Relaxed structures from a DFT study of Ga in place of Zn at the 180° domain wall on (21-30) in wurtzite ZnO

They can include metastable forms and reference structures, such as a clean host or a free molecule. Learned potentials proposed many of the starting structures, and made any amorphous part.

The defect with the wall at one place (GaO108Zn107, charge +1), relaxed in r2SCAN+rVV10:
216
Lattice="10.3901 0 0 0 8.5351 0 -0.0003 3.0373 28.6637" pbc="T T T"
O 2.864 0.245 0.388
O 8.06 0.245 0.388
Zn 4.893 0.254 0.395
Zn 10.089 0.253 0.395
O 0.267 2.064 0.752
Zn 2.296 2.053 0.756
O 5.463 2.064 0.751
Zn 7.491 2.053 0.756
O 2.865 5.737 1.464
Zn 4.891 5.739 1.473
O 8.061 5.737 1.464
Zn 10.087 5.738 1.475
O 0.29 7.564 1.796
Zn 2.264 7.56 1.781
O 5.486 7.564 1.794
Zn 7.46 7.56 1.78
O 2.886 2.687 2.504
Zn 4.858 2.686 2.492
O 8.082 2.687 2.504
Zn 10.054 2.685 2.494
Zn 2.263 4.514 2.849
Zn 7.458 4.514 2.848
O 0.29 4.51 2.866
O 5.486 4.51 2.861
O 2.885 8.175 3.555
Zn 4.855 8.177 3.55
O 8.08 8.175 3.554
Zn 10.051 8.176 3.553
O 0.288 1.468 3.916
Zn 2.259 1.465 3.906
O 5.483 1.468 3.912
Zn 7.454 1.465 3.905
O 2.885 5.122 4.622
Zn 4.856 5.122 4.614
O 8.081 5.121 4.621
Zn 10.052 5.12 4.621
Zn 2.261 6.953 4.949
Zn 7.456 6.952 4.948
O 0.288 6.952 4.966
O 5.483 6.952 4.961
O 2.884 2.077 5.675
Zn 4.856 2.076 5.661
O 8.08 2.076 5.673
Zn 10.052 2.075 5.665
O 0.286 3.903 6.043
Zn 2.258 3.904 6.017
O 5.482 3.904 6.031
Zn 7.455 3.903 6.016
O 2.883 7.563 6.725
Zn 4.856 7.562 6.71
O 8.079 7.561 6.722
Zn 10.051 7.56 6.715
O 0.285 0.854 7.089
Zn 2.257 0.854 7.067
O 5.479 0.855 7.081
Zn 7.45 0.852 7.063
O 2.878 4.513 7.796
Zn 4.852 4.515 7.776
O 8.079 4.511 7.793
Zn 10.051 4.512 7.792
O 0.282 6.346 8.145
Zn 2.252 6.345 8.112
O 5.478 6.344 8.133
Zn 7.448 6.341 8.11
O 2.876 1.463 8.846
Zn 4.848 1.466 8.822
O 8.071 1.46 8.84
Zn 10.039 1.466 8.826
O 0.279 3.287 9.228
Zn 2.25 3.287 9.174
O 5.468 3.292 9.2
Zn 7.437 3.284 9.168
O 2.877 6.956 9.892
Zn 4.851 6.953 9.881
O 8.077 6.954 9.887
Zn 10.046 6.964 9.889
Zn 2.255 8.777 10.239
O 5.47 8.781 10.25
Zn 7.44 8.774 10.231
O 0.282 8.797 10.27
Zn 4.852 3.912 10.949
O 2.867 3.9 10.966
O 8.069 3.893 10.95
Zn 10.029 3.924 10.952
Zn 7.473 5.721 11.248
O 0.253 5.731 11.298
Zn 2.281 5.731 11.259
O 5.451 5.731 11.288
O 2.841 9.391 12.014
Zn 4.885 9.405 11.984
O 8.053 9.394 11.992
Zn 10.065 9.407 11.991
Zn 2.325 2.664 12.326
Zn 7.455 2.662 12.314
O 5.431 2.688 12.366
O 0.225 2.717 12.457
O 2.317 6.321 13.146
Zn 5.503 6.347 13.139
O 7.541 6.325 13.13
Zn 0.299 6.369 13.135
Zn 2.91 8.125 13.511
Zn 8.072 8.142 13.497
O 4.933 8.156 13.503
O 10.112 8.16 13.516
Ga 0.342 3.306 14.218
O 2.233 3.301 14.235
Zn 5.533 3.3 14.222
O 7.563 3.282 14.184
O 10.139 5.033 14.523
Zn 2.96 5.136 14.542
O 4.915 5.114 14.541
Zn 8.109 5.112 14.522
Zn 0.358 8.773 15.246
O 2.318 8.786 15.248
Zn 5.543 8.781 15.247
O 7.521 8.782 15.248
O 10.142 2.138 15.526
Zn 2.965 2.057 15.625
O 4.918 2.079 15.597
Zn 8.115 2.069 15.596
O 2.317 5.729 16.293
Zn 5.555 5.737 16.312
O 7.532 5.725 16.283
Zn 0.358 5.751 16.333
O 4.923 7.56 16.649
O 10.11 7.569 16.637
Zn 2.956 7.556 16.667
Zn 8.132 7.555 16.667
O 7.529 2.675 17.348
Zn 0.358 2.696 17.396
O 2.317 2.683 17.353
Zn 5.553 2.683 17.379
Zn 2.955 4.513 17.72
O 4.924 4.512 17.698
Zn 8.132 4.51 17.718
O 10.108 4.515 17.691
Zn 0.348 8.163 18.427
O 2.316 8.167 18.405
Zn 5.539 8.166 18.428
O 7.511 8.162 18.41
O 10.105 9.994 18.74
Zn 2.945 9.993 18.78
O 4.915 9.997 18.759
Zn 8.13 9.989 18.782
Zn 0.341 5.12 19.482
O 2.311 5.118 19.458
Zn 5.535 5.12 19.483
O 7.508 5.116 19.461
Zn 2.937 6.946 19.834
O 4.908 6.947 19.817
Zn 8.13 6.944 19.837
O 10.103 6.946 19.811
Zn 0.335 10.599 20.533
O 2.306 10.602 20.519
Zn 5.532 10.603 20.542
O 7.505 10.602 20.522
Zn 2.933 3.897 20.884
O 4.904 3.897 20.869
Zn 8.128 3.897 20.886
O 10.1 3.894 20.862
Zn 0.334 7.554 21.592
O 2.305 7.555 21.576
Zn 5.528 7.556 21.594
O 7.5 7.554 21.579
Zn 2.929 9.384 21.945
O 4.902 9.384 21.932
Zn 8.124 9.383 21.948
O 10.097 9.383 21.925
Zn 0.331 4.503 22.641
O 2.303 4.506 22.629
Zn 5.526 4.506 22.644
O 7.499 4.506 22.63
Zn 2.929 6.335 22.997
O 4.9 6.334 22.986
Zn 8.124 6.334 22.999
O 10.096 6.332 22.983
Zn 0.329 9.99 23.703
O 2.302 9.992 23.694
Zn 5.524 9.992 23.707
O 7.497 9.992 23.696
Zn 2.929 3.287 24.045
O 4.9 3.287 24.039
Zn 8.124 3.286 24.046
O 10.095 3.286 24.037
O 2.302 6.942 24.747
O 7.498 6.942 24.748
Zn 0.331 6.943 24.753
Zn 5.526 6.945 24.755
Zn 2.93 8.768 25.107
O 4.9 8.77 25.104
Zn 8.126 8.768 25.108
O 10.096 8.77 25.101
Zn 0.328 3.894 25.81
O 2.3 3.899 25.797
Zn 5.523 3.895 25.811
O 7.495 3.899 25.798
Zn 2.927 5.723 26.167
O 4.899 5.723 26.156
Zn 8.123 5.723 26.168
O 10.094 5.722 26.155
Zn 0.326 9.384 26.877
O 2.3 9.38 26.864
Zn 5.522 9.385 26.878
O 7.496 9.38 26.865
Zn 2.894 11.205 27.186
O 4.92 11.207 27.195
Zn 8.09 11.205 27.186
O 10.116 11.206 27.195
O 2.323 6.345 27.908
O 7.519 6.345 27.909
Zn 0.295 6.356 27.904
Zn 5.49 6.357 27.904
Zn 2.892 8.156 28.264
O 4.921 8.165 28.271
Zn 8.089 8.156 28.264
O 10.117 8.165 28.272

The defect with the wall at one place (GaO108Zn107, charge +1), relaxed in r2SCAN+rVV10:
216
Lattice="10.3901 0 0 0 8.5351 0 -0.0003 3.0373 28.6637" pbc="T T T"
O 2.865 0.245 0.389
O 8.061 0.245 0.389
Zn 4.894 0.253 0.395
Zn 10.089 0.253 0.396
O 0.268 2.064 0.753
Zn 2.297 2.053 0.756
O 5.464 2.064 0.751
Zn 7.492 2.053 0.756
O 2.866 5.738 1.463
Zn 4.892 5.739 1.471
O 8.062 5.738 1.463
Zn 10.088 5.738 1.473
O 0.291 7.564 1.797
Zn 2.265 7.56 1.782
O 5.487 7.564 1.795
Zn 7.461 7.56 1.782
O 2.888 2.687 2.505
Zn 4.86 2.686 2.492
O 8.084 2.687 2.505
Zn 10.055 2.685 2.495
Zn 2.264 4.514 2.846
Zn 7.46 4.514 2.847
O 0.292 4.51 2.864
O 5.487 4.51 2.859
O 2.887 8.175 3.556
Zn 4.857 8.176 3.551
O 8.082 8.174 3.556
Zn 10.052 8.176 3.554
O 0.289 1.467 3.916
Zn 2.261 1.465 3.906
O 5.485 1.467 3.912
Zn 7.456 1.465 3.905
O 2.887 5.123 4.619
Zn 4.858 5.124 4.611
O 8.084 5.123 4.619
Zn 10.054 5.122 4.618
O 0.29 6.952 4.968
Zn 2.263 6.954 4.952
O 5.486 6.953 4.963
Zn 7.459 6.953 4.953
O 2.886 2.076 5.676
Zn 4.859 2.075 5.662
O 8.083 2.075 5.675
Zn 10.054 2.074 5.667
O 0.289 3.903 6.038
Zn 2.261 3.904 6.012
O 5.485 3.903 6.025
Zn 7.457 3.904 6.013
O 2.886 7.563 6.727
Zn 4.859 7.562 6.712
O 8.082 7.561 6.728
Zn 10.053 7.561 6.717
O 0.288 0.855 7.091
Zn 2.261 0.855 7.068
O 5.482 0.855 7.084
Zn 7.454 0.853 7.066
O 2.882 4.515 7.789
Zn 4.855 4.516 7.768
O 8.083 4.513 7.787
Zn 10.054 4.513 7.784
O 0.286 6.345 8.148
Zn 2.258 6.345 8.118
O 5.483 6.343 8.136
Zn 7.455 6.341 8.121
O 2.88 1.464 8.849
Zn 4.854 1.464 8.829
O 8.074 1.462 8.845
Zn 10.044 1.463 8.833
O 0.283 3.29 9.22
Zn 2.255 3.292 9.168
O 5.473 3.296 9.192
Zn 7.442 3.291 9.165
O 8.079 6.947 9.9
O 2.879 6.951 9.898
Zn 4.852 6.954 9.877
Zn 10.048 6.965 9.886
Zn 2.253 8.774 10.231
Zn 7.439 8.77 10.225
O 0.281 8.797 10.277
O 5.47 8.78 10.256
Zn 4.852 3.909 10.937
O 8.072 3.902 10.946
Zn 10.032 3.919 10.942
O 2.87 3.904 10.956
O 0.284 5.729 11.31
Zn 2.256 5.737 11.292
O 5.477 5.732 11.303
Zn 7.445 5.729 11.292
O 2.869 9.384 12.022
Zn 4.854 9.384 12.012
O 8.074 9.383 12.004
Zn 10.035 9.382 12.023
Zn 2.321 2.666 12.307
O 5.431 2.681 12.347
Zn 7.452 2.662 12.293
O 0.225 2.713 12.443
Zn 4.888 6.367 13.037
Zn 10.074 6.378 13.028
O 2.856 6.335 13.056
O 8.071 6.344 13.055
Zn 2.296 8.145 13.407
O 0.26 8.173 13.427
O 5.458 8.172 13.418
Zn 7.481 8.158 13.393
Ga 0.336 3.311 14.201
O 2.23 3.295 14.22
Zn 5.522 3.3 14.199
O 7.556 3.279 14.167
O 10.151 5.027 14.531
Zn 8.049 5.099 14.546
Zn 2.928 5.111 14.578
O 4.932 5.102 14.554
Zn 0.315 8.786 15.286
O 2.329 8.788 15.263
Zn 5.512 8.786 15.283
O 7.548 8.782 15.255
O 10.137 2.144 15.517
Zn 2.96 2.052 15.616
O 4.915 2.083 15.589
Zn 8.108 2.067 15.583
Zn 0.342 5.745 16.318
O 2.305 5.729 16.301
Zn 5.541 5.734 16.309
O 7.519 5.726 16.291
O 10.1 7.562 16.643
Zn 2.944 7.559 16.661
O 4.914 7.557 16.655
Zn 8.121 7.558 16.663
O 2.314 2.686 17.346
O 7.525 2.677 17.339
Zn 0.354 2.702 17.391
Zn 5.549 2.689 17.373
Zn 2.95 4.512 17.728
O 4.918 4.513 17.704
Zn 8.129 4.508 17.724
O 10.103 4.517 17.694
Zn 0.345 8.162 18.432
O 2.312 8.165 18.408
Zn 5.535 8.167 18.435
O 7.506 8.161 18.412
O 10.102 9.995 18.732
Zn 2.94 9.994 18.774
O 4.912 10 18.753
Zn 8.125 9.99 18.774
Zn 0.337 5.12 19.483
O 2.307 5.119 19.463
Zn 5.532 5.12 19.486
O 7.504 5.116 19.463
Zn 2.933 6.947 19.836
O 4.904 6.947 19.821
Zn 8.126 6.945 19.838
O 10.099 6.947 19.814
Zn 0.331 10.599 20.528
O 2.303 10.602 20.514
Zn 5.529 10.603 20.537
O 7.502 10.601 20.516
Zn 2.93 3.895 20.886
O 4.901 3.896 20.871
Zn 8.125 3.895 20.887
O 10.097 3.893 20.863
Zn 0.331 7.554 21.594
O 2.302 7.556 21.579
Zn 5.526 7.556 21.597
O 7.498 7.555 21.581
Zn 2.927 9.385 21.942
O 4.899 9.385 21.929
Zn 8.122 9.384 21.944
O 10.095 9.384 21.922
Zn 0.329 4.503 22.641
O 2.301 4.506 22.63
Zn 5.525 4.505 22.645
O 7.497 4.506 22.631
Zn 2.927 6.334 22.998
O 4.899 6.333 22.988
Zn 8.122 6.333 23
O 10.094 6.331 22.984
Zn 0.328 9.991 23.701
O 2.3 9.992 23.692
Zn 5.523 9.992 23.705
O 7.496 9.992 23.694
Zn 2.928 3.286 24.046
O 4.899 3.287 24.04
Zn 8.123 3.286 24.047
O 10.094 3.286 24.037
O 2.301 6.942 24.748
O 7.497 6.942 24.749
Zn 0.331 6.943 24.753
Zn 5.525 6.945 24.756
Zn 2.929 8.769 25.105
O 4.899 8.771 25.102
Zn 8.125 8.768 25.106
O 10.095 8.77 25.1
Zn 0.327 3.894 25.81
O 2.299 3.899 25.798
Zn 5.522 3.895 25.812
O 7.495 3.899 25.799
Zn 2.927 5.723 26.167
O 4.898 5.722 26.157
Zn 8.122 5.723 26.168
O 10.094 5.722 26.155
Zn 0.326 9.384 26.875
O 2.3 9.38 26.863
Zn 5.521 9.385 26.876
O 7.496 9.38 26.864
Zn 2.894 11.205 27.187
O 4.92 11.206 27.196
Zn 8.09 11.205 27.188
O 10.116 11.206 27.196
O 2.323 6.345 27.909
O 7.519 6.345 27.91
Zn 0.295 6.355 27.904
Zn 5.491 6.356 27.904
Zn 2.893 8.156 28.262
O 4.921 8.165 28.27
Zn 8.089 8.156 28.263
O 10.118 8.165 28.271

The defect with the wall at one place (GaO108Zn107, charge +1), relaxed in r2SCAN+rVV10:
216
Lattice="10.3901 0 0 0 8.5351 0 -0.0003 3.0373 28.6637" pbc="T T T"
O 2.868 0.245 0.392
O 8.064 0.245 0.393
Zn 4.897 0.253 0.399
Zn 10.093 0.252 0.399
O 0.271 2.064 0.753
Zn 2.3 2.054 0.757
O 5.467 2.064 0.754
Zn 7.495 2.054 0.758
O 2.869 5.738 1.467
Zn 4.896 5.739 1.475
O 8.065 5.738 1.468
Zn 10.092 5.738 1.476
O 0.295 7.564 1.8
Zn 2.269 7.56 1.785
O 5.49 7.564 1.799
Zn 7.464 7.56 1.786
O 2.891 2.687 2.506
Zn 4.863 2.686 2.494
O 8.087 2.687 2.507
Zn 10.058 2.686 2.495
O 0.295 4.51 2.867
Zn 2.268 4.514 2.85
O 5.491 4.51 2.865
Zn 7.463 4.515 2.852
O 2.89 8.174 3.56
Zn 4.861 8.176 3.556
O 8.085 8.175 3.561
Zn 10.056 8.175 3.557
O 0.293 1.468 3.916
Zn 2.264 1.465 3.906
O 5.488 1.468 3.914
Zn 7.459 1.466 3.908
O 2.891 5.122 4.623
Zn 4.862 5.123 4.617
O 8.086 5.122 4.625
Zn 10.057 5.121 4.62
O 0.293 6.952 4.971
Zn 2.267 6.952 4.955
O 5.489 6.953 4.968
Zn 7.462 6.953 4.957
O 2.89 2.077 5.675
Zn 4.862 2.076 5.663
O 8.086 2.078 5.677
Zn 10.057 2.075 5.665
O 0.292 3.903 6.041
Zn 2.265 3.904 6.018
O 5.488 3.904 6.034
Zn 7.46 3.905 6.021
O 2.889 7.559 6.731
Zn 4.862 7.561 6.718
O 8.085 7.561 6.732
Zn 10.057 7.559 6.72
O 0.291 0.854 7.087
Zn 2.263 0.853 7.063
O 5.485 0.855 7.083
Zn 7.457 0.854 7.066
O 2.885 4.513 7.795
Zn 4.858 4.516 7.778
O 8.085 4.515 7.797
Zn 10.056 4.513 7.786
Zn 2.261 6.343 8.124
O 5.485 6.344 8.144
Zn 7.457 6.345 8.126
O 0.288 6.344 8.153
O 2.884 1.463 8.84
Zn 4.856 1.464 8.826
O 8.077 1.467 8.844
Zn 10.046 1.463 8.825
O 0.286 3.287 9.22
Zn 2.261 3.288 9.177
O 5.476 3.294 9.204
Zn 7.446 3.292 9.178
O 2.88 6.949 9.905
Zn 4.854 6.954 9.888
O 8.081 6.954 9.906
Zn 10.052 6.96 9.895
Zn 2.257 8.778 10.224
Zn 7.443 8.78 10.227
O 0.283 8.797 10.267
O 5.475 8.785 10.256
Zn 4.84 3.905 10.942
Zn 10.037 3.922 10.932
O 2.863 3.89 10.966
O 8.077 3.9 10.961
O 0.282 5.729 11.322
Zn 2.255 5.726 11.289
O 5.468 5.728 11.312
Zn 7.435 5.729 11.281
O 2.867 9.394 12.005
Zn 4.846 9.388 12.004
O 8.08 9.4 12.007
Zn 10.043 9.37 12.01
Zn 7.426 2.675 12.33
Zn 2.273 2.677 12.366
O 5.474 2.686 12.374
O 0.248 2.712 12.466
O 2.871 6.327 13.072
Zn 4.851 6.344 13.069
O 8.084 6.331 13.057
Zn 10.05 6.357 13.064
O 0.265 8.163 13.412
Zn 2.302 8.158 13.386
O 5.452 8.165 13.4
Zn 7.471 8.153 13.365
O 2.834 3.285 14.127
Zn 4.868 3.316 14.107
O 8.158 3.32 14.086
Ga 10.052 3.325 14.113
Zn 7.464 5.136 14.45
O 0.237 5.039 14.459
Zn 2.337 5.11 14.475
O 5.46 5.117 14.47
O 7.545 8.775 15.23
Zn 0.322 8.793 15.265
O 2.334 8.77 15.252
Zn 5.501 8.778 15.261
O 10.159 2.131 15.537
Zn 2.933 2.027 15.643
Zn 8.057 2.034 15.633
O 4.956 2.064 15.611
O 2.317 5.731 16.311
Zn 5.512 5.735 16.349
O 7.54 5.725 16.307
Zn 0.316 5.754 16.359
Zn 8.124 7.551 16.648
O 10.104 7.575 16.635
Zn 2.945 7.551 16.657
O 4.916 7.558 16.652
Zn 0.359 2.7 17.378
O 2.317 2.679 17.359
Zn 5.537 2.686 17.377
O 7.519 2.686 17.351
Zn 2.94 4.51 17.721
O 4.909 4.508 17.716
Zn 8.129 4.517 17.726
O 10.102 4.511 17.705
Zn 0.348 8.171 18.428
O 2.315 8.165 18.405
Zn 5.541 8.171 18.432
O 7.512 8.167 18.4
O 10.105 10.002 18.735
Zn 2.945 9.988 18.787
O 4.915 9.998 18.766
Zn 8.131 9.99 18.783
Zn 0.341 5.121 19.493
O 2.309 5.116 19.465
Zn 5.534 5.12 19.496
O 7.504 5.118 19.47
Zn 2.936 6.946 19.833
O 4.908 6.949 19.818
Zn 8.127 6.95 19.831
O 10.1 6.95 19.809
Zn 0.334 10.601 20.53
O 2.305 10.601 20.523
Zn 5.532 10.603 20.546
O 7.505 10.603 20.522
Zn 2.931 3.896 20.889
O 4.903 3.896 20.878
Zn 8.127 3.898 20.892
O 10.099 3.894 20.869
Zn 0.333 7.555 21.591
O 2.305 7.555 21.577
Zn 5.528 7.556 21.596
O 7.501 7.556 21.577
Zn 2.929 9.383 21.948
O 4.902 9.384 21.936
Zn 8.125 9.384 21.948
O 10.097 9.384 21.925
Zn 0.332 4.504 22.646
O 2.303 4.506 22.634
O 7.499 4.507 22.637
Zn 5.527 4.506 22.651
Zn 2.929 6.335 22.998
O 4.901 6.335 22.988
Zn 8.124 6.336 22.998
O 10.096 6.333 22.983
Zn 0.33 9.99 23.703
O 2.302 9.991 23.697
Zn 5.525 9.991 23.711
O 7.499 9.992 23.697
Zn 2.93 3.286 24.049
O 4.901 3.286 24.045
O 10.096 3.285 24.041
Zn 8.126 3.286 24.051
O 2.304 6.942 24.749
O 7.499 6.942 24.75
Zn 0.333 6.944 24.753
Zn 5.528 6.945 24.757
Zn 2.931 8.768 25.109
O 4.902 8.77 25.107
Zn 8.127 8.768 25.11
O 10.098 8.77 25.103
Zn 0.33 3.894 25.814
O 2.302 3.899 25.802
Zn 5.525 3.895 25.816
O 7.497 3.899 25.803
Zn 2.929 5.724 26.168
O 4.901 5.723 26.158
Zn 8.125 5.724 26.169
O 10.096 5.722 26.156
Zn 0.328 9.384 26.878
O 2.303 9.38 26.867
Zn 5.524 9.384 26.88
O 7.498 9.38 26.868
Zn 2.897 11.205 27.19
O 4.923 11.206 27.2
Zn 8.092 11.205 27.191
O 10.118 11.206 27.199
O 2.326 6.346 27.91
O 7.522 6.346 27.911
Zn 0.298 6.356 27.905
Zn 5.493 6.356 27.906
Zn 2.896 8.156 28.266
O 4.924 8.164 28.274
Zn 8.092 8.156 28.267
O 10.12 8.165 28.274

The defect with the wall at one place (GaO108Zn107, charge +1), relaxed in r2SCAN+rVV10:
216
Lattice="10.3901 0 0 0 8.5351 0 -0.0003 3.0373 28.6637" pbc="T T T"
O 2.871 0.245 0.39
O 8.066 0.245 0.393
Zn 4.899 0.251 0.397
Zn 10.094 0.251 0.398
O 0.275 2.062 0.755
Zn 2.303 2.053 0.757
O 5.47 2.061 0.754
Zn 7.498 2.054 0.76
O 2.874 5.738 1.467
Zn 4.901 5.737 1.475
O 8.07 5.738 1.47
Zn 10.096 5.737 1.477
O 0.299 7.562 1.798
Zn 2.273 7.56 1.784
O 5.495 7.562 1.797
Zn 7.468 7.56 1.786
O 2.898 2.687 2.505
Zn 4.869 2.685 2.495
O 8.092 2.687 2.508
Zn 10.064 2.684 2.496
O 0.301 4.508 2.868
Zn 2.274 4.514 2.851
O 5.497 4.509 2.865
Zn 7.47 4.514 2.854
O 2.898 8.175 3.557
Zn 4.868 8.176 3.554
O 8.093 8.175 3.56
Zn 10.063 8.175 3.556
O 0.3 1.466 3.917
Zn 2.272 1.465 3.906
O 5.496 1.467 3.915
Zn 7.467 1.465 3.91
O 2.899 5.121 4.623
Zn 4.87 5.122 4.617
O 8.095 5.122 4.627
Zn 10.065 5.12 4.621
O 0.302 6.951 4.969
Zn 2.276 6.952 4.952
O 5.497 6.952 4.966
Zn 7.471 6.953 4.957
O 2.899 2.076 5.675
Zn 4.872 2.075 5.665
O 8.094 2.077 5.68
Zn 10.066 2.074 5.666
O 0.301 3.902 6.042
Zn 2.274 3.904 6.018
O 5.497 3.903 6.035
Zn 7.469 3.905 6.024
O 2.898 7.562 6.727
Zn 4.871 7.562 6.714
O 8.094 7.563 6.732
Zn 10.066 7.56 6.717
O 0.299 0.854 7.09
Zn 2.273 0.854 7.065
O 5.495 0.855 7.086
Zn 7.466 0.855 7.072
O 2.894 4.514 7.794
Zn 4.867 4.515 7.779
O 8.093 4.513 7.802
Zn 10.064 4.513 7.786
O 0.296 6.344 8.148
Zn 2.269 6.344 8.117
O 5.493 6.344 8.14
Zn 7.465 6.345 8.123
O 2.892 1.465 8.842
Zn 4.864 1.466 8.828
Zn 10.053 1.465 8.827
O 8.084 1.467 8.851
O 0.293 3.289 9.223
Zn 2.268 3.29 9.177
O 5.483 3.296 9.208
Zn 7.453 3.294 9.185
O 2.886 6.954 9.897
Zn 4.859 6.957 9.881
O 8.087 6.956 9.903
Zn 10.057 6.962 9.886
Zn 2.265 8.78 10.229
Zn 7.45 8.78 10.237
O 0.289 8.796 10.27
O 5.48 8.785 10.259
Zn 4.849 3.905 10.949
Zn 10.041 3.923 10.936
O 2.869 3.896 10.966
O 8.079 3.902 10.973
O 0.287 5.735 11.314
Zn 2.26 5.734 11.28
O 5.473 5.734 11.305
Zn 7.439 5.736 11.281
O 2.866 9.394 12.011
Zn 4.845 9.393 12
O 8.078 9.39 12.02
Zn 10.038 9.37 12.004
Zn 7.429 2.67 12.333
Zn 2.266 2.677 12.35
O 5.477 2.687 12.378
O 0.242 2.714 12.465
O 2.874 6.339 13.059
Zn 4.854 6.344 13.059
O 8.082 6.338 13.057
Zn 10.046 6.354 13.051
O 0.291 8.165 13.424
Zn 2.268 8.168 13.416
O 5.469 8.172 13.417
Zn 7.437 8.162 13.415
O 2.863 3.287 14.123
Zn 4.843 3.299 14.134
O 8.175 3.291 14.124
Ga 10.046 3.305 14.136
O 0.232 5.035 14.441
Zn 2.333 5.122 14.449
Zn 7.467 5.131 14.436
O 5.461 5.113 14.453
O 2.847 8.787 15.169
Zn 4.888 8.804 15.164
O 8.07 8.794 15.151
Zn 10.087 8.806 15.157
Zn 7.471 2.047 15.53
O 0.237 2.148 15.458
Zn 2.336 2.061 15.536
O 5.463 2.083 15.52
Zn 0.308 5.75 16.338
O 2.312 5.721 16.292
Zn 5.505 5.742 16.327
O 7.536 5.724 16.294
O 10.133 7.561 16.648
Zn 2.904 7.528 16.688
O 4.925 7.549 16.663
Zn 8.094 7.536 16.677
Zn 0.31 2.705 17.419
O 2.311 2.678 17.368
Zn 5.505 2.694 17.407
O 7.531 2.687 17.367
Zn 2.93 4.504 17.71
O 4.898 4.514 17.702
Zn 8.117 4.511 17.716
O 10.093 4.519 17.698
Zn 0.336 8.166 18.426
O 2.304 8.164 18.414
Zn 5.529 8.169 18.424
O 7.502 8.167 18.406
Zn 2.931 9.989 18.78
O 4.899 9.995 18.766
Zn 8.119 9.994 18.777
O 10.094 9.992 18.751
Zn 0.332 5.126 19.489
O 2.301 5.117 19.456
Zn 5.525 5.125 19.486
O 7.495 5.121 19.463
Zn 2.93 6.942 19.84
Zn 8.118 6.947 19.837
O 10.091 6.95 19.815
O 4.899 6.951 19.819
Zn 0.326 10.6 20.542
O 2.296 10.6 20.522
Zn 5.523 10.603 20.547
O 7.495 10.6 20.524
Zn 2.921 3.896 20.882
O 4.894 3.897 20.868
Zn 8.116 3.897 20.884
O 10.089 3.895 20.864
Zn 0.324 7.554 21.595
O 2.295 7.554 21.58
Zn 5.519 7.556 21.597
O 7.491 7.556 21.581
Zn 2.92 9.383 21.948
O 4.892 9.384 21.936
Zn 8.115 9.384 21.95
O 10.088 9.383 21.931
Zn 0.322 4.503 22.642
O 2.294 4.505 22.629
Zn 5.518 4.505 22.644
O 7.49 4.505 22.632
Zn 2.92 6.333 23
O 4.892 6.333 22.988
Zn 8.115 6.333 22.999
O 10.087 6.331 22.986
Zn 0.322 9.99 23.708
O 2.295 9.991 23.698
Zn 5.517 9.991 23.71
O 7.49 9.991 23.7
Zn 2.922 3.286 24.046
O 4.893 3.287 24.041
Zn 8.117 3.287 24.048
O 10.088 3.286 24.04
Zn 0.326 6.942 24.755
O 2.297 6.941 24.75
Zn 5.521 6.943 24.756
O 7.492 6.941 24.751
Zn 2.925 8.767 25.109
O 4.896 8.768 25.107
Zn 8.121 8.767 25.111
O 10.091 8.768 25.106
Zn 0.325 3.893 25.812
O 2.297 3.899 25.8
Zn 5.52 3.894 25.812
O 7.492 3.899 25.802
Zn 2.925 5.723 26.169
O 4.897 5.721 26.159
Zn 8.12 5.723 26.17
O 10.092 5.721 26.159
Zn 0.326 9.382 26.879
O 2.3 9.38 26.868
Zn 5.522 9.382 26.879
O 7.496 9.38 26.87
Zn 2.894 11.205 27.189
O 4.92 11.204 27.197
Zn 8.089 11.206 27.191
O 10.116 11.204 27.198
O 2.325 6.346 27.911
O 7.521 6.346 27.913
Zn 0.297 6.354 27.906
Zn 5.492 6.354 27.906
Zn 2.896 8.156 28.266
O 4.924 8.162 28.274
Zn 8.091 8.156 28.269
O 10.12 8.162 28.275
